Relaxed structures: BeHg3Te4

One point defect at a time was put into BeHg3Te4: Be vacancy; Hg vacancy. The perfect cell has 32 atoms. Its lattice was held, and the atoms relaxed.

A neutral Be vacancy in BeHg3Te4 (P-43m), 32-atom cell, relaxed in r2SCAN (VASP):
{"group": "I-43m", "cell": {"a": 12.678}, "sites": [["Be", "6b", 0, 0, 0.5], ["Hg", "24g", 0.01, 0.2491, 0.2491], ["Te", "8c", 0.1119, 0.1119, 0.1119], ["Te", "24g", 0.1125, 0.1125, 0.6166]]}

A neutral Be vacancy in BeHg3Te4 (P-43m), 32-atom cell, relaxed in PBEsol (VASP):
{"group": "I-43m", "cell": {"a": 12.563}, "sites": [["Be", "6b", 0, 0, 0.5], ["Hg", "24g", 0.0087, 0.248, 0.248], ["Te", "8c", 0.1091, 0.1091, 0.1091], ["Te", "24g", 0.1131, 0.1131, 0.6162]]}

A neutral Hg vacancy in BeHg3Te4 (P-43m), 32-atom cell, relaxed in r2SCAN (VASP):
{"group": "I-42m", "cell": {"a": 12.678, "c": 12.678}, "sites": [["Be", "8i", 0.2494, 0.2494, 0.9975], ["Hg", "2b", 0, 0, 0.5], ["Hg", "4c", 0, 0.5, 0], ["Hg", "16j", 0.0073, 0.2427, 0.7585], ["Te", "8i", 0.1275, 0.1275, 0.904], ["Te", "8i", 0.1357, 0.1357, 0.382], ["Te", "16j", 0.1358, 0.3621, 0.6153]]}

A neutral Hg vacancy in BeHg3Te4 (P-43m), 32-atom cell, relaxed in PBEsol (VASP):
{"group": "I-42m", "cell": {"a": 12.563, "c": 12.563}, "sites": [["Be", "8i", 0.2488, 0.2488, 0.9977], ["Hg", "2b", 0, 0, 0.5], ["Hg", "4c", 0, 0.5, 0], ["Hg", "16j", 0.0073, 0.2424, 0.7585], ["Te", "8i", 0.1254, 0.1254, 0.9062], ["Te", "8i", 0.136, 0.136, 0.3823], ["Te", "16j", 0.136, 0.362, 0.6156]]}
